Relaxed surfaces of GdBrCl (R3m)

Miller indices refer to the conventional cell with roughly a = 3.8 Å, c = 20.1 Å. A slab's termination, or an adsorbate's site, needn't be the most stable one. Unless it was free, the lattice is the bulk crystal's, which may come from another functional.

A (0001) slab (2 Br, 2 Cl and 2 Gd atoms, net moment 16 μB), relaxed in r2SCAN+rVV10 with the first 2 atoms held:
6
Lattice="3.7951 0 0 -1.8975 3.2866 0 0 0 25.7088" pbc="T T F"
Cl 0 0 11.321
Br 0 2.191 14.388
Br 0 0 7.688
Gd 0 2.191 9.603
Gd 1.898 1.096 16.3
Cl 0 2.191 18.019

A (11-20) slab (8 Br, 8 Cl and 8 Gd atoms, net moment 60 μB), relaxed in r2SCAN+rVV10:
24
Lattice="6.5733 0 0 2.1911 6.6982 0 0 0 28.6628" pbc="T T F"
Br 6.552 4.893 7.484
Cl 4.248 1.797 7.732
Gd 6.278 0.159 7.892
Br 3.342 4.861 9.365
Cl 1.189 1.72 9.535
Gd 5.615 6.691 9.651
Gd 2.238 6.655 11.445
Br 6.628 4.73 11.488
Cl 4.429 1.668 11.574
Br 3.319 4.705 13.337
Cl 1.136 1.65 13.374
Gd 5.511 6.612 13.413
Cl 4.423 1.65 15.288
Br 6.605 4.705 15.326
Gd 2.224 6.612 15.25
Cl 1.142 1.668 17.089
Br 3.341 4.73 17.175
Gd 5.524 6.655 17.218
Gd 2.328 6.691 19.012
Cl 4.476 1.72 19.128
Br 6.629 4.861 19.298
Gd 2.991 0.159 20.771
Cl 0.961 1.797 20.931
Br 3.266 4.893 21.178

A (1 0 -1 10) slab (8 Br, 8 Cl and 8 Gd atoms, net moment 63.8 μB), relaxed in r2SCAN+rVV10 with the first 11 atoms held:
24
Lattice="3.7951 0 0 0 12.8409 0 0 0 30.4784" pbc="T T F"
Br 1.898 5.301 12.502
Cl 1.898 12.803 12.833
Gd 1.898 10.037 13.157
Br 0 8.105 14.216
Cl 0 2.766 14.548
Gd 0 0 14.872
Br 1.898 10.909 15.931
Cl 1.898 5.57 16.262
Gd 1.898 2.804 16.586
Br 0 0.872 17.645
Cl 0 8.374 17.976
Cl 0 4.517 7.808
Cl 1.898 7.154 9.464
Gd 1.898 4.343 9.695
Br 0 2.465 10.676
Cl 0 9.998 11.134
Gd 0 7.225 11.458
Gd 0 5.607 18.299
Br 1.898 3.68 19.385
Cl 1.898 11.162 19.462
Gd 1.898 8.434 19.996
Br 0 6.532 21.103
Gd 0 11.306 21.458
Br 1.898 9.538 22.77

A (01-18) slab (8 Br, 8 Cl and 8 Gd atoms, net moment 63.8 μB), relaxed in r2SCAN+rVV10 with the first 12 atoms held:
24
Lattice="3.7951 0 0 0 11.0309 0 0 0 32.2347" pbc="T T F"
Cl 1.898 2.5 12.57
Br 1.898 6.103 13.677
Gd 1.898 9.005 13.865
Cl 0 10.919 14.566
Br 0 3.492 15.673
Gd 0 6.394 15.861
Cl 1.898 8.308 16.562
Br 1.898 0.881 17.669
Gd 1.898 3.782 17.857
Cl 0 5.697 18.558
Br 0 9.3 19.664
Gd 0 1.171 19.852
Br 0 3.175 7.779
Br 1.898 0.417 9.695
Gd 1.898 3.355 9.868
Cl 0 5.054 10.747
Br 0 8.737 11.684
Gd 0 0.608 11.871
Cl 1.898 3.079 20.575
Br 1.898 6.644 21.753
Gd 1.898 9.61 21.839
Cl 0 0.489 22.554
Gd 0 7.146 23.88
Cl 1.898 9.049 24.594
